Relaxed crystal structures

Ga12O17 (C2/m), relaxed in r2SCAN:
{"group": "C2/m", "cell": {"a": 12.412, "b": 8.954, "c": 11.571, "beta": 103.39}, "sites": [["Ga", "4i", 0.091, 0, 0.3984], ["Ga", "4i", 0.0808, 0, 0.8958], ["Ga", "8j", 0.0917, 0.335, 0.3967], ["Ga", "8j", 0.081, 0.3608, 0.8929], ["Ga", "4i", 0.3382, 0, 0.3389], ["Ga", "4i", 0.3233, 0, 0.8404], ["Ga", "8j", 0.3446, 0.3308, 0.3424], ["Ga", "8j", 0.343, 0.331, 0.8449], ["O", "4i", 0.1569, 0, 0.0519], ["O", "4i", 0.1629, 0, 0.5555], ["O", "8j", 0.1578, 0.3382, 0.0528], ["O", "8j", 0.1646, 0.3351, 0.5536], ["O", "4i", 0.1656, 0, 0.7812], ["O", "4i", 0.1713, 0, 0.2808], ["O", "8j", 0.1748, 0.3381, 0.2811], ["O", "8j", 0.1752, 0.3324, 0.7829], ["O", "4i", 0.4983, 0, 0.6356], ["O", "8j", 0.4954, 0.332, 0.6269], ["O", "8j", 0.4966, 0.3221, 0.13]]}

Ga12O17 (P-1), relaxed in r2SCAN:
{"group": "P-1", "cell": {"a": 6.367, "b": 17.901, "c": 5.791, "alpha": 90.05, "beta": 103.07, "gamma": 76.51}, "sites": [["Ga", "2i", 0.147, 0.055, 0.787], ["Ga", "2i", 0.1693, 0.9166, 0.7858], ["Ga", "2i", 0.1729, 0.2295, 0.7908], ["Ga", "2i", 0.1866, 0.7396, 0.797], ["Ga", "2i", 0.1761, 0.3998, 0.7929], ["Ga", "2i", 0.1804, 0.5696, 0.7946], ["Ga", "2i", 0.3563, 0.9697, 0.3154], ["Ga", "2i", 0.3032, 0.1394, 0.3091], ["Ga", "2i", 0.3206, 0.809, 0.3183], ["Ga", "2i", 0.3111, 0.3054, 0.3136], ["Ga", "2i", 0.3198, 0.6415, 0.3165], ["Ga", "2i", 0.3162, 0.4733, 0.3146], ["O", "2i", 0.312, 0.0544, 0.1022], ["O", "2i", 0.3242, 0.8919, 0.1037], ["O", "2i", 0.3192, 0.2206, 0.1049], ["O", "2i", 0.3315, 0.7248, 0.1109], ["O", "2i", 0.3233, 0.3882, 0.107], ["O", "2i", 0.3275, 0.5567, 0.1087], ["O", "2i", 0.3288, 0.0526, 0.5559], ["O", "2i", 0.3527, 0.8912, 0.561], ["O", "2i", 0.341, 0.2179, 0.5619], ["O", "2i", 0.3529, 0.7235, 0.5663], ["O", "2i", 0.3442, 0.3865, 0.5632], ["O", "2i", 0.3486, 0.5551, 0.5649], ["O", "2i", 0.0014, 0.1587, 0.7413], ["O", "2i", 0.0168, 0.8388, 0.7444], ["O", "2i", 0.0031, 0.3295, 0.741], ["O", "2i", 0.0117, 0.6691, 0.7447], ["O", "2i", 0.0066, 0.4994, 0.7428]]}

Ga12O17 (C2/m), relaxed in r2SCAN:
{"group": "C2/m", "cell": {"a": 74.935, "b": 3.063, "c": 5.801, "beta": 93.02}, "sites": [["Ga", "4i", 0.0142, 0, 0.7587], ["Ga", "4i", 0.5252, 0, 0.2502], ["Ga", "4i", 0.5932, 0, 0.5591], ["Ga", "4i", 0.5653, 0, 0.0445], ["Ga", "4i", 0.1049, 0, 0.0466], ["Ga", "4i", 0.0539, 0, 0.5524], ["Ga", "4i", 0.7243, 0, 0.8564], ["Ga", "4i", 0.6965, 0, 0.3419], ["Ga", "4i", 0.2357, 0, 0.3478], ["Ga", "4i", 0.1847, 0, 0.8545], ["Ga", "4i", 0.6339, 0, 0.2894], ["Ga", "4i", 0.6557, 0, 0.6114], ["O", "4i", 0.0259, 0, 0.0443], ["O", "4i", 0.0275, 0, 0.4953], ["O", "4i", 0.5006, 0, 0.7419], ["O", "4i", 0.6051, 0, 0.8431], ["O", "4i", 0.5534, 0, 0.7596], ["O", "4i", 0.6073, 0, 0.3066], ["O", "4i", 0.5518, 0, 0.3068], ["O", "4i", 0.0796, 0, 0.5438], ["O", "4i", 0.079, 0, 0.0616], ["O", "4i", 0.7362, 0, 0.1413], ["O", "4i", 0.6845, 0, 0.0581], ["O", "4i", 0.7378, 0, 0.5945], ["O", "4i", 0.6823, 0, 0.5943], ["O", "4i", 0.2106, 0, 0.8392], ["O", "4i", 0.21, 0, 0.3574], ["O", "4i", 0.1306, 0, 0.1119], ["O", "4i", 0.159, 0, 0.7889]]}
